Relaxed structures from a DFT study of the reaction Si-O + HF → Si-F + H-O of one molecule with one Si-O bond in organosilicate glass (SiCOH) with one methyl group to each Si (modelled as Si22C22O33H66)

They can include metastable forms, forms that only their symmetry keeps from distorting, and reference structures, such as a clean host or a free molecule. Many lattices were held, and may come from another functional. Learned potentials proposed many of the starting structures, and made any amorphous part.

A cell of the film with the gas or its products, at a minimum along the reaction's path (22 C, 1 F, 67 H, 33 O and 22 Si atoms), relaxed in r2SCAN+rVV10:
145
Lattice="11.9226 0.101 -0.072 0.0994 11.7058 -0.0318 -0.0716 -0.0326 11.9666" pbc="T T T"
O 2.116 3.697 0.144
O 4.502 4.799 0.135
O 0.766 1.421 0.219
O 6.114 0.361 0.514
Si 4.512 0.65 0.57
O 4.265 2.237 0.664
Si 10.002 10.661 0.804
Si 3.57 3.693 0.879
H 11.845 5.841 1.036
O 10.497 0.435 1.121
O 6.967 4.509 1.076
H 3.062 8.774 1.142
O 8.397 10.699 1.1
H 4.737 8.214 1.223
H 3.422 7.042 1.3
H 8.047 7.414 1.378
Si 11.738 1.423 1.464
C 3.728 8.044 1.616
H 11.872 9.282 1.591
H 8.399 2.085 1.731
O 11.137 2.901 1.743
Si 7.248 11.678 1.699
H 10.336 8.43 1.797
C 10.821 9.407 1.877
O 4.018 11.64 1.869
C 11.932 5.619 2.103
O 9.282 4.655 2.273
Si 7.747 5.166 2.332
C 7.694 7.007 2.329
H 1.053 5.268 2.379
C 7.867 1.489 2.477
H 6.675 7.365 2.494
Si 10.81 4.245 2.588
C 3.478 4.072 2.679
H 11.683 6.528 2.661
O 6.347 10.872 2.812
H 1.241 11.396 2.8
H 7.084 2.122 2.907
H 3.177 5.107 2.868
H 10.786 9.708 2.93
C 0.751 0.7 2.996
H 4.482 3.957 3.106
H 8.316 7.416 3.134
H 1.607 1.346 3.213
H 2.793 3.413 3.221
Si 4.787 11.169 3.241
H 8.578 1.241 3.273
Si 3.711 8.277 3.447
O 7.029 4.549 3.665
H 1.272 8.45 3.775
O 4.068 9.841 3.797
H 0.108 0.687 3.882
O 4.892 7.357 4.113
H 5.02 1.719 4.198
O 10.993 3.905 4.171
H 1.86 6.846 4.257
C 2.092 7.916 4.268
C 4.596 0.776 4.559
H 3.557 0.965 4.848
H 11.585 7.572 5.145
Si 7.279 4.794 5.258
H 2.122 8.237 5.317
H 9.832 7.399 5.403
H 5.148 0.483 5.458
H 9.488 1.629 5.536
O 8.877 4.746 5.52
Si 10.281 3.939 5.633
O 6.811 6.309 5.615
Si 5.46 7.207 5.633
H 6.464 9.432 5.656
C 10.791 7.598 5.895
H 5.311 3.541 6.014
H 6.768 2.53 6.058
H 0.323 11.31 6.073
C 10.056 2.227 6.258
C 6.38 3.536 6.25
H 10.759 8.604 6.325
H 2.065 11.195 6.329
H 11.017 1.734 6.415
C 5.859 8.853 6.364
O 4.295 6.407 6.451
O 11.21 4.837 6.636
H 4.948 9.427 6.572
C 1.126 11.535 6.782
H 1.084 0.916 6.938
H 9.515 2.237 7.208
Si 11.055 6.348 7.215
H 6.509 3.747 7.317
H 6.434 8.745 7.289
H 3.731 1.139 7.601
H 2.262 4.39 7.743
H 3.88 3.689 7.944
Si 3.943 6.151 8.017
O 1.017 9.06 8.072
H 8.336 11.316 8.079
O 9.724 6.343 8.208
O 0.426 6.52 8.227
H 4.766 11.473 8.185
C 3.213 4.49 8.277
H 9.159 4.914 8.397
Si 0.872 10.647 8.374
C 4.21 0.724 8.493
O 2.923 7.314 8.515
F 8.826 4.02 8.556
H 5.017 1.404 8.787
Si 1.384 7.682 8.849
O 5.326 6.333 8.851
O 11.324 11.033 8.942
O 9.919 8.812 9.055
C 8.506 11.324 9.161
H 3.016 4.33 9.343
O 7.617 7.539 9.265
Si 9.219 7.384 9.387
H 8.51 0.662 9.509
H 5.213 9.425 9.456
O 2.01 11.053 9.461
H 11.215 2.861 9.602
H 5.628 3.538 9.646
Si 10.004 10.353 9.604
H 0.186 4.284 9.744
H 7.617 10.913 9.65
Si 2.991 0.503 9.857
Si 6.161 7.217 9.925
H 7.359 3.611 10.001
O 2.213 1.907 10.121
C 11.746 3.544 10.274
C 5.334 8.801 10.348
C 6.37 3.489 10.449
C 1.193 7.855 10.672
H 4.34 8.635 10.77
H 6.319 2.497 10.911
H 11.016 3.926 10.996
H 10.785 6.417 10.988
C 9.726 6.688 11.011
H 0.195 8.196 10.963
H 1.911 8.603 11.027
H 5.92 9.373 11.078
O 3.736 0.019 11.222
Si 1.203 2.591 11.203
H 9.15 5.786 11.244
O 6.388 6.289 11.238
H 1.407 6.912 11.189
O 10.172 10.242 11.217
Si 6.019 4.772 11.712
H 9.575 7.406 11.822

A cell of the film with the gas or its products, at a minimum along the reaction's path (22 C, 1 F, 67 H, 33 O and 22 Si atoms), relaxed in r2SCAN+rVV10:
145
Lattice="11.9226 0.101 -0.072 0.0994 11.7058 -0.0318 -0.0716 -0.0326 11.9666" pbc="T T T"
O 2.028 3.917 0.181
O 4.474 4.907 0.171
O 5.936 0.474 0.298
Si 4.348 0.766 0.503
O 0.781 1.609 0.515
O 4.125 2.356 0.614
Si 9.938 10.838 0.582
O 8.316 10.955 0.726
H 3.983 8.969 0.78
Si 3.497 3.831 0.893
H 4.019 7.217 1.027
H 10.05 8.437 1.132
O 10.506 0.474 1.229
O 6.917 4.895 1.205
Si 7.071 0.166 1.445
H 8.282 2.308 1.377
H 5.432 8.2 1.428
C 4.338 8.175 1.45
H 11.586 9.239 1.451
C 10.504 9.357 1.512
Si 11.704 1.458 1.703
O 3.878 0.054 1.886
H 7.964 7.656 1.885
C 7.742 1.728 2.131
O 11.05 2.881 2.125
H 0.281 5.545 2.17
H 1.536 9.353 2.312
H 6.932 2.357 2.514
O 9.214 4.693 2.457
Si 7.707 5.286 2.565
H 10.235 9.448 2.571
O 6.394 11.038 2.599
C 3.408 4.161 2.698
H 1.353 7.648 2.735
C 7.728 7.115 2.807
H 3.017 5.161 2.909
H 1.345 11.435 2.882
H 8.433 1.539 2.959
H 4.413 4.114 3.135
Si 10.582 4.101 3.084
C 11.855 5.431 3.115
H 6.742 7.458 3.138
Si 3.642 8.484 3.131
C 1.803 8.594 3.053
C 0.704 0.635 3.195
H 2.773 3.43 3.212
Si 4.865 11.276 3.15
H 11.436 6.351 3.533
H 1.443 1.349 3.575
H 8.453 7.399 3.575
O 4.236 9.903 3.712
O 6.949 4.544 3.803
H 0.805 5.057 3.791
H 0.02 0.39 4.015
H 1.358 8.884 4.01
H 5.112 1.798 4.155
O 4.084 7.341 4.209
C 4.723 0.838 4.511
O 10.337 3.505 4.589
H 3.697 0.997 4.861
H 6.627 8.751 5.211
H 5.328 0.53 5.369
Si 6.849 4.813 5.41
H 10.523 7.621 5.365
O 5.536 5.732 5.675
Si 4.788 7.169 5.662
O 8.211 5.635 5.782
H 0.322 7.704 5.847
H 1.067 2.348 5.952
H 7.331 2.474 6
C 5.942 8.559 6.042
H 0.71 10.304 5.965
Si 10.784 3.515 6.145
H 5.611 2.854 6.213
C 11.231 7.77 6.188
H 5.382 9.482 6.229
H 11.733 1.274 6.314
C 6.627 3.239 6.335
H 2.317 9.843 6.537
H 1.843 11.549 6.501
C 0.179 2.186 6.572
O 11.251 4.983 6.626
H 8.424 5.879 6.699
H 11.008 8.733 6.656
C 1.484 10.536 6.702
O 3.623 7.063 6.81
H 6.542 8.327 6.928
F 9.512 3.094 7.019
H 3.884 3.944 7.095
H 6.801 3.401 7.404
H 2.198 4.384 7.434
Si 11.053 6.395 7.393
H 3.463 1.38 7.64
H 0.483 2.248 7.623
C 3.22 4.407 7.83
H 8.138 10.838 7.833
O 9.554 6.422 8.072
Si 3.696 6.146 8.167
H 4.47 11.674 8.18
Si 0.875 10.337 8.436
C 3.933 0.924 8.518
O 11.211 10.796 8.508
H 3.227 3.808 8.746
O 0.189 6.356 8.697
H 8.455 0.561 8.825
H 4.753 1.579 8.831
O 5.203 6.268 8.781
C 8.414 11.181 8.836
O 1.088 8.809 8.898
H 5.086 9.406 9.037
O 7.452 7.549 9.126
O 2.71 6.783 9.284
O 9.817 8.721 9.317
Si 9.033 7.302 9.361
Si 9.941 10.344 9.426
Si 1.208 7.329 9.521
H 7.574 10.976 9.509
O 1.705 11.279 9.453
H 5.832 3.727 9.73
Si 5.99 7.276 9.793
Si 2.715 0.674 9.877
H 11.671 4.391 9.919
C 5.142 8.894 10.005
H 10.896 2.801 10.064
O 1.962 2.077 10.215
H 7.522 3.827 10.239
H 4.124 8.778 10.382
C 11.451 3.572 10.611
C 6.496 3.697 10.601
H 5.691 9.544 10.695
H 8.924 5.422 10.935
C 9.351 6.428 10.947
O 10.255 10.711 10.978
H 6.423 2.703 11.056
H 10.419 6.331 11.145
O 3.461 0.132 11.223
O 6.22 6.503 11.207
C 0.893 7.338 11.33
Si 1.055 2.745 11.393
H 10.802 3.953 11.405
H 11.865 7.916 11.505
H 0.91 6.323 11.743
Si 5.994 5.003 11.803
H 8.885 6.967 11.777
H 1.691 7.907 11.82

A cell of the film after the reaction (22 C, 1 F, 67 H, 33 O and 22 Si atoms), relaxed in r2SCAN+rVV10:
145
Lattice="11.9226 0.101 -0.072 0.0994 11.7058 -0.0318 -0.0716 -0.0326 11.9666" pbc="T T T"
O 2.032 3.911 0.182
O 4.478 4.897 0.157
O 5.943 0.465 0.283
Si 4.356 0.756 0.495
O 0.777 1.608 0.517
O 4.129 2.346 0.601
Si 9.954 10.82 0.591
O 8.331 10.956 0.712
H 3.983 8.94 0.774
Si 3.504 3.821 0.885
H 3.981 7.19 1.032
H 10.021 8.415 1.119
O 6.915 4.905 1.207
O 10.53 0.441 1.261
H 8.291 2.308 1.342
Si 7.083 0.165 1.428
C 4.32 8.143 1.449
H 5.414 8.144 1.426
H 11.566 9.186 1.469
C 10.485 9.323 1.515
Si 11.715 1.45 1.715
O 3.892 0.048 1.881
H 7.974 7.663 1.898
C 7.753 1.733 2.102
O 11.038 2.864 2.132
H 0.287 5.53 2.165
H 1.542 9.375 2.287
H 6.942 2.364 2.483
O 9.216 4.694 2.452
Si 7.709 5.29 2.566
H 10.202 9.407 2.57
O 6.412 11.04 2.587
C 3.428 4.15 2.691
C 7.734 7.117 2.815
H 1.324 7.688 2.77
H 8.445 1.551 2.93
H 3.033 5.147 2.907
H 1.427 11.483 2.87
H 4.437 4.108 3.119
Si 10.579 4.095 3.083
C 11.863 5.415 3.11
H 6.75 7.463 3.149
Si 3.633 8.481 3.128
C 1.796 8.634 3.051
Si 4.884 11.267 3.142
C 0.743 0.651 3.2
H 2.803 3.413 3.208
H 11.45 6.337 3.532
H 1.449 1.392 3.592
H 8.461 7.393 3.586
O 4.263 9.888 3.697
O 6.952 4.544 3.802
H 0.812 5.036 3.783
H 0.073 0.36 4.015
H 1.365 8.967 4.001
H 5.114 1.788 4.157
O 4.047 7.337 4.215
C 4.736 0.822 4.508
O 10.326 3.511 4.591
H 3.709 0.967 4.863
H 6.596 8.749 5.214
H 5.347 0.516 5.363
Si 6.84 4.815 5.409
H 10.52 7.632 5.362
O 5.519 5.725 5.661
Si 4.763 7.158 5.661
O 8.195 5.644 5.786
H 0.32 7.715 5.839
H 1.053 2.356 5.978
H 7.325 2.475 6.001
C 5.913 8.55 6.046
H 0.699 10.335 5.952
Si 10.77 3.525 6.147
H 5.603 2.853 6.201
C 11.23 7.78 6.183
H 5.351 9.47 6.239
H 11.711 1.28 6.309
C 6.617 3.239 6.331
H 2.314 9.889 6.511
H 1.819 11.589 6.496
C 0.155 2.19 6.582
O 11.248 4.993 6.619
H 8.412 5.883 6.705
H 11.009 8.742 6.653
C 1.473 10.57 6.688
O 3.603 7.041 6.814
H 6.517 8.314 6.929
F 9.495 3.119 7.024
H 3.884 3.93 7.117
H 6.783 3.4 7.402
Si 11.053 6.404 7.388
H 2.199 4.355 7.484
H 3.461 1.375 7.641
H 0.444 2.24 7.639
C 3.228 4.391 7.861
H 8.116 10.845 7.886
O 9.555 6.43 8.07
Si 3.692 6.137 8.177
H 4.47 11.67 8.179
Si 0.874 10.342 8.421
C 3.932 0.92 8.518
O 11.209 10.791 8.507
O 0.189 6.36 8.692
H 4.751 1.576 8.832
H 3.258 3.799 8.781
O 5.203 6.272 8.78
O 1.103 8.806 8.849
H 8.465 0.568 8.864
C 8.417 11.189 8.881
H 5.102 9.417 9.038
O 7.453 7.551 9.125
O 2.708 6.777 9.295
O 9.818 8.721 9.329
Si 9.033 7.303 9.363
Si 9.95 10.343 9.442
O 1.704 11.271 9.45
Si 1.208 7.34 9.508
H 7.592 10.993 9.574
H 5.854 3.731 9.725
Si 5.99 7.28 9.791
Si 2.714 0.665 9.877
H 11.67 4.387 9.918
C 5.146 8.899 10.004
H 10.892 2.799 10.072
O 1.962 2.068 10.219
H 7.54 3.825 10.247
H 4.123 8.787 10.371
C 11.452 3.571 10.614
C 6.511 3.699 10.601
H 5.692 9.543 10.702
H 8.936 5.407 10.918
C 9.348 6.418 10.943
O 10.29 10.702 10.991
H 6.432 2.705 11.054
O 3.46 0.118 11.221
H 10.416 6.336 11.151
O 6.218 6.506 11.205
C 0.878 7.391 11.313
Si 1.055 2.741 11.395
H 10.807 3.954 11.411
H 11.846 7.971 11.466
Si 5.999 5.005 11.8
H 0.897 6.387 11.752
H 8.867 6.943 11.774
H 1.669 7.978 11.794

A cell of the film after the gas was taken out (22 C, 66 H, 33 O and 22 Si atoms), relaxed in r2SCAN+rVV10:
143
Lattice="11.9226 0.101 -0.072 0.0994 11.7058 -0.0318 -0.0716 -0.0326 11.9666" pbc="T T T"
O 4.602 4.753 -0.035
O 2.219 3.644 0.108
O 0.769 1.426 0.217
O 6.162 0.223 0.375
Si 4.58 0.604 0.446
O 4.43 2.207 0.481
Si 3.713 3.644 0.756
Si 10.075 10.594 0.817
O 7.019 4.604 1.049
H 3.004 8.755 1.097
O 8.462 10.635 1.076
O 10.567 0.358 1.185
H 4.595 7.981 1.172
H 3.133 7.006 1.349
Si 11.786 1.383 1.49
H 0.216 5.595 1.537
H 8.062 7.476 1.46
H 8.415 2.042 1.553
C 3.584 7.972 1.599
H 11.944 9.246 1.631
Si 7.284 11.62 1.597
H 10.439 8.324 1.726
O 11.136 2.837 1.797
O 4.072 11.681 1.783
C 10.876 9.316 1.873
C 7.847 1.489 2.307
O 9.324 4.654 2.289
Si 7.796 5.193 2.342
C 7.748 7.031 2.408
H 7.034 2.139 2.647
C 3.684 4.007 2.559
C 0.097 5.34 2.596
H 6.73 7.374 2.617
Si 10.775 4.103 2.739
O 6.378 10.852 2.732
H 3.326 5.021 2.762
H 1.375 11.392 2.775
H 10.782 9.568 2.936
C 0.867 0.687 2.985
H 4.704 3.945 2.957
H 1.074 5.034 2.979
H 3.053 3.304 3.113
H 11.712 6.346 3.057
H 8.516 1.311 3.158
H 1.716 1.355 3.165
H 8.393 7.42 3.203
Si 4.821 11.172 3.152
Si 3.643 8.294 3.417
O 7.054 4.534 3.642
O 4.072 9.854 3.684
H 1.219 8.548 3.833
H 0.261 0.662 3.895
O 4.808 7.354 4.083
H 5.102 1.697 4.151
O 10.746 3.573 4.284
C 2.051 8.023 4.316
H 1.803 6.959 4.364
C 4.655 0.759 4.492
H 3.621 0.966 4.787
Si 7.208 4.808 5.242
H 11.515 7.592 5.153
H 2.124 8.391 5.348
H 5.199 0.432 5.385
H 9.765 7.343 5.386
O 6.756 6.336 5.55
O 8.779 4.723 5.619
Si 5.396 7.219 5.597
H 6.376 9.454 5.603
Si 10.149 3.867 5.769
H 5.17 3.603 5.912
C 10.71 7.571 5.892
H 9.257 1.593 6.055
H 6.602 2.566 6.056
H 0.152 11.379 6.057
C 6.226 3.584 6.2
H 1.908 11.241 6.177
H 10.63 8.569 6.336
C 5.785 8.871 6.319
O 4.269 6.396 6.443
H 4.872 9.435 6.54
O 11.178 4.819 6.6
C 9.835 2.293 6.669
C 1.009 11.573 6.709
H 0.986 0.95 6.892
H 10.756 1.79 6.973
Si 11.005 6.322 7.213
H 6.374 8.768 7.235
H 6.293 3.822 7.266
H 3.756 1.202 7.548
H 9.256 2.499 7.577
H 2.265 4.396 7.803
H 3.888 3.716 8.028
Si 3.93 6.182 8.019
O 0.983 9.063 7.975
O 0.437 6.506 8.145
H 4.839 11.573 8.141
O 9.736 6.318 8.243
H 8.308 11.326 8.18
C 3.215 4.522 8.333
Si 0.846 10.647 8.293
C 4.227 0.795 8.449
O 2.909 7.355 8.482
H 4.99 1.509 8.779
O 5.318 6.386 8.843
Si 1.351 7.694 8.774
O 11.328 11.033 8.925
O 9.936 8.803 9.063
O 7.617 7.587 9.21
O 2.038 11.038 9.327
C 8.519 11.308 9.254
H 3.022 4.401 9.405
Si 9.217 7.367 9.369
H 5.218 9.51 9.399
H 6.021 3.717 9.488
H 8.534 0.638 9.625
Si 10.035 10.331 9.622
H 11.179 2.913 9.702
Si 2.987 0.495 9.778
H 0.21 4.304 9.762
H 7.649 10.886 9.769
Si 6.166 7.301 9.884
H 7.704 3.893 10.014
O 2.171 1.871 10.074
C 11.77 3.592 10.328
C 5.333 8.884 10.289
C 6.686 3.672 10.356
C 1.145 7.886 10.595
H 4.334 8.713 10.7
H 6.671 2.651 10.752
H 0.145 8.217 10.885
H 1.857 8.642 10.945
C 9.648 6.738 11.047
H 5.908 9.454 11.028
H 11.104 4.017 11.086
H 10.722 6.549 11.126
H 1.371 6.948 11.116
O 3.827 11.687 11.105
Si 1.228 2.579 11.197
O 6.4 6.414 11.23
O 10.275 10.22 11.226
H 9.126 5.801 11.267
Si 6.132 4.865 11.648
H 9.371 7.463 11.817

A cell of the film with the gas or its products, at a minimum along the reaction's path (22 C, 1 F, 67 H, 33 O and 22 Si atoms), relaxed in r2SCAN+rVV10:
145
Lattice="11.7805 -0.0868 0.4694 -0.0951 12.0112 -0.5051 0.4679 -0.5009 11.1745" pbc="T T T"
O 1.201 5.584 -0.09
O 0.88 10.462 0.234
H 11.444 1.265 0.591
C 10.8 0.385 0.677
Si 2.643 5.69 0.672
Si 2.44 10.718 0.659
H 5.598 8.912 0.935
H 2.421 1.15 0.951
O 2.895 7.244 1.048
H 7.801 7.765 0.967
H 10.224 3.527 1.079
H 9.254 5.004 1.129
O 7.197 2.672 1.181
C 8.797 8.126 1.233
H 6.914 11.634 1.197
C 2.884 0.445 1.646
H 3.965 0.613 1.599
H 10.507 0.272 1.726
C 9.593 4.149 1.724
H 8.672 9.103 1.709
H 5.726 7.346 1.753
C 5.345 8.37 1.853
O 2.789 9.731 1.899
H 2.563 3.584 1.979
H 9.235 7.435 1.957
Si 3.52 8.289 2.144
C 2.743 4.642 2.185
H 0.88 2.018 2.258
Si 8.129 3.235 2.398
H 10.23 4.542 2.524
H 5.917 0.715 2.561
H 3.764 4.721 2.58
H 6.032 11.065 2.632
C 6.645 -0.092 2.693
H 2.544 0.669 2.661
H 5.885 8.84 2.681
H 11.158 9.073 2.807
H 6.816 5.248 2.937
H 10.936 2.187 3.026
C 0.152 2.36 2.992
H 2.054 4.961 2.972
O 8.616 1.916 3.244
H 0.34 3.417 3.195
O 9.112 11.413 3.342
C 7.097 4.334 3.475
Si 8.004 0.501 3.771
H 6.18 3.826 3.791
C 10.759 9.095 3.826
C 3.137 7.753 3.872
H 9.93 8.385 3.892
H 2.061 7.617 4.022
H 3.636 6.81 4.114
H 3.346 11.226 4.202
Si 10.26 10.792 4.325
H 7.634 4.627 4.385
H 11.547 8.752 4.504
H 4.529 0.596 4.553
H 3.486 8.501 4.593
O 11.677 -0.273 4.772
H 7.549 8.787 4.817
H 0.417 5.065 4.924
Si 11.95 1.317 5.021
H 4.029 4.844 5.074
C 3.974 -0.013 5.274
O 7.426 0.718 5.281
O 1.586 1.549 5.321
H 1.593 9.86 5.298
H 6.67 10.262 5.252
H 4.606 11.512 5.426
C 7.193 9.391 5.661
O 10.744 1.886 5.939
H 1.565 4.103 5.877
C 0.977 5.026 5.865
H 1.663 5.878 5.871
O 9.673 10.799 5.854
H 5.374 5.567 5.973
C 4.433 5.016 6.075
O 6.084 2.782 6.242
H 6.468 8.789 6.218
Si 2.808 1.025 6.251
H 7.767 6.526 6.302
C 1.183 9.639 6.288
H 1.275 8.563 6.462
Si 7.128 1.6 6.589
H 3.726 5.644 6.622
H 11.893 9.788 6.735
Si 8.599 9.943 6.73
O 3.517 2.378 6.803
Si 4.752 3.421 6.931
O 8.48 2.232 7.19
Si 10.092 2.335 7.348
H 8.276 5.134 7.267
C 8.007 6.193 7.318
O 9.404 8.685 7.361
O 2.211 0.193 7.521
O 10.403 3.914 7.575
O 10.842 6.511 7.621
Si 1.972 10.68 7.583
O 6.425 0.665 7.713
Si 11.552 5.045 7.716
H 7.104 6.286 7.928
H 5.279 7.847 7.857
Si 9.405 7.19 7.993
O 3.458 10.143 7.987
O 8.077 10.875 7.954
H 1.73 7.667 8.305
O 5.015 3.678 8.512
H 10.468 0.292 8.654
O 0.456 4.946 8.72
H 3.072 6.588 8.729
C 10.738 1.348 8.751
H 11.831 1.415 8.799
C 5.459 8.251 8.857
O 1.026 10.715 8.903
Si 7.003 -0.154 9
H 7.665 3.877 8.995
H 6.538 8.395 8.99
C 2.204 7.122 9.129
Si 4.582 9.852 9.133
O 5.663 11.066 9.133
H 2.165 2.831 9.243
H 3.039 1.333 9.589
O 9.34 7.316 9.615
H 5.137 7.494 9.58
H 10.335 1.715 9.699
C 2.873 2.358 9.931
Si 1 5.956 9.883
H 2.562 7.85 9.86
Si 4.459 3.294 9.995
H 9.081 3.738 10.043
C 7.988 3.766 10.032
O 7.628 0.885 10.068
H 9.262 9.965 10.501
H 7.671 4.668 10.573
O 10.873 9.222 10.593
O 3.857 9.822 10.579
F 8.336 10.092 10.673
Si 7.217 2.283 10.808
O 5.591 2.414 10.759
O 4.265 4.708 10.795
Si 12.036 10.378 10.776
H 2.392 2.329 10.914
Si 10.287 7.701 10.881
O 11.527 6.673 10.995
H 10.359 0.076 11.271

A cell of the film with the gas or its products, at a minimum along the reaction's path (22 C, 1 F, 67 H, 33 O and 22 Si atoms), relaxed in r2SCAN+rVV10:
145
Lattice="11.7805 -0.0868 0.4694 -0.0951 12.0112 -0.5051 0.4679 -0.5009 11.1745" pbc="T T T"
O 1.141 5.533 -0.075
O 0.868 10.75 0.298
H 11.018 1.205 0.55
C 10.511 0.236 0.554
Si 2.578 5.676 0.684
Si 2.448 10.822 0.685
H 5.495 8.955 0.879
H 2.83 1.246 1.002
H 7.775 8.371 0.965
H 10.273 3.532 1.076
O 2.796 7.234 1.065
H 7.207 11.519 1.13
O 7.237 2.717 1.177
H 9.371 5.049 1.165
C 8.833 8.425 1.225
H 10.144 0.049 1.568
H 5.654 7.36 1.627
C 3.116 0.475 1.723
H 4.209 0.454 1.745
C 9.663 4.16 1.736
H 8.997 9.391 1.712
C 5.27 8.376 1.782
H 9.064 7.629 1.938
O 2.727 9.747 1.871
H 2.545 3.564 1.982
H 0.79 1.507 2.114
Si 3.45 8.303 2.12
C 6.753 11.839 2.072
C 2.7 4.625 2.195
H 6.114 0.604 2.343
Si 8.179 3.274 2.392
H 6.223 10.987 2.51
H 10.312 4.5 2.551
H 3.715 4.725 2.599
H 5.832 8.817 2.611
H 2.762 0.766 2.714
C 0.174 2.049 2.832
H 0.474 3.1 2.828
H 6.871 5.29 2.94
H 10.916 1.909 2.969
H 1.997 4.926 2.978
H 11.182 9.03 3.064
O 8.656 1.95 3.235
O 9.23 11.498 3.432
C 7.151 4.373 3.474
Si 8.078 0.518 3.741
H 6.232 3.866 3.788
C 3.095 7.797 3.864
H 2.019 7.677 4.029
H 9.776 8.443 3.969
C 10.668 9.072 4.031
H 3.585 6.852 4.114
H 3.398 11.182 4.181
H 7.689 4.661 4.384
H 4.658 0.494 4.549
Si 0.26 1.354 4.523
Si 10.269 10.809 4.482
O 11.643 11.672 4.509
H 3.459 8.554 4.569
H 11.331 8.642 4.788
H 0.397 5.017 4.911
H 7.464 8.873 4.892
H 4.045 4.835 5.082
O 7.366 0.746 5.19
O 1.72 1.576 5.193
C 4.045 -0.073 5.258
H 1.407 9.87 5.341
H 6.625 10.361 5.348
H 4.624 11.427 5.447
C 7.117 9.468 5.746
H 1.633 5.891 5.825
O 10.897 2.001 5.877
H 1.567 4.116 5.89
C 0.962 5.027 5.851
H 5.369 5.59 5.989
O 9.577 10.885 5.973
C 4.444 5.012 6.086
Si 2.881 1.014 6.182
O 6.167 2.824 6.299
H 7.727 6.558 6.332
H 6.373 8.875 6.284
C 1.135 9.602 6.366
Si 7.183 1.596 6.538
H 1.39 8.55 6.521
H 3.718 5.616 6.636
O 3.604 2.34 6.776
Si 8.546 9.95 6.809
Si 4.795 3.426 6.943
H 11.829 9.609 6.93
O 8.579 2.148 7.098
Si 10.178 2.346 7.286
H 8.253 5.143 7.252
C 7.983 6.199 7.335
O 2.208 0.2 7.421
O 9.369 8.684 7.373
O 6.51 0.613 7.647
O 10.386 3.932 7.567
O 10.825 6.521 7.626
Si 1.958 10.724 7.571
Si 11.544 5.058 7.71
H 5.288 7.894 7.88
O 3.447 10.169 7.949
H 7.089 6.273 7.961
Si 9.387 7.184 8.017
O 8.04 10.796 8.14
H 10.691 0.276 8.5
O 5.012 3.686 8.531
H 1.487 7.782 8.489
C 10.828 1.347 8.678
O 0.457 4.941 8.705
H 11.899 1.524 8.826
H 2.895 6.745 8.793
H 7.722 3.838 8.947
C 5.405 8.283 8.896
O 1.082 10.879 8.925
Si 6.958 -0.119 9.016
H 6.474 8.382 9.115
Si 4.53 9.893 9.13
O 5.596 11.13 9.127
H 2.176 2.8 9.241
C 2.017 7.209 9.256
H 3.085 1.316 9.557
H 10.311 1.604 9.606
O 9.318 7.334 9.628
H 5.004 7.529 9.581
H 8.339 10.129 9.594
C 2.89 2.328 9.925
Si 0.888 5.926 9.94
Si 4.445 3.311 10.011
H 9.111 3.731 10.035
C 8.018 3.771 9.996
H 2.364 7.903 10.024
O 7.592 0.916 10.07
H 7.703 4.702 10.485
O 11.208 9.028 10.463
F 8.283 9.856 10.511
O 3.792 9.883 10.564
Si 12.034 10.4 10.738
Si 7.222 2.33 10.817
O 5.599 2.472 10.794
O 4.208 4.722 10.801
H 2.396 2.255 10.899
Si 10.305 7.734 10.871
H 10.113 -0.209 11.064
O 11.34 6.486 11.074
